Relaxed point defects in Mg4Ir7As6 (Im-3m)

Each is one defect in a periodic cell, named by the atoms that it adds and removes. Nearby atoms may have rearranged, and its site needn't be the most stable one. Unless it was free, the lattice is the bulk crystal's, which may come from another functional.

One interstitial H atom (As12HIr14Mg8), relaxed in r2SCAN with the lattice free:
35
Lattice="-8.1498 0 -0.0086 0 -8.11 0 -8.1412 -8.11 8.1412" pbc="T T T"
As -4.042 -4.056 1.463
H -6.494 -4.056 1.638
Mg -6.14 -10.045 1.992
Ir -4.085 -8.111 1.994
Mg -6.14 -6.176 1.992
Mg -2.061 -6.106 1.99
Ir -8.211 -4.056 1.961
Mg -2.061 -2.006 1.99
As -8.19 -8.111 2.516
Ir -8.159 -10.152 4.008
As -4.102 -9.614 4.03
Ir -10.21 -8.111 4.031
Ir -6.138 -8.111 4.046
As -4.102 -6.608 4.03
Ir -8.159 -6.069 4.008
As -9.689 -4.056 4.005
Ir -4.11 -4.056 4.021
As -6.669 -12.166 4.089
As -8.183 -8.111 5.524
Mg -10.234 -10.149 6.039
Mg -10.234 -6.072 6.039
Ir -8.188 -12.166 6.064
Mg -6.141 -10.116 6.071
Ir -12.242 -8.111 6.063
Mg -6.142 -6.106 6.071
As -12.268 -12.166 6.584
Ir -12.265 -14.179 8.114
As -8.213 -13.686 8.06
Ir -14.312 -12.166 8.062
Ir -10.209 -12.166 8.085
As -8.213 -10.645 8.06
Ir -12.265 -10.152 8.114
As -13.757 -8.111 8.083
As -10.749 -8.111 8.09
Ir -8.188 -8.111 8.085
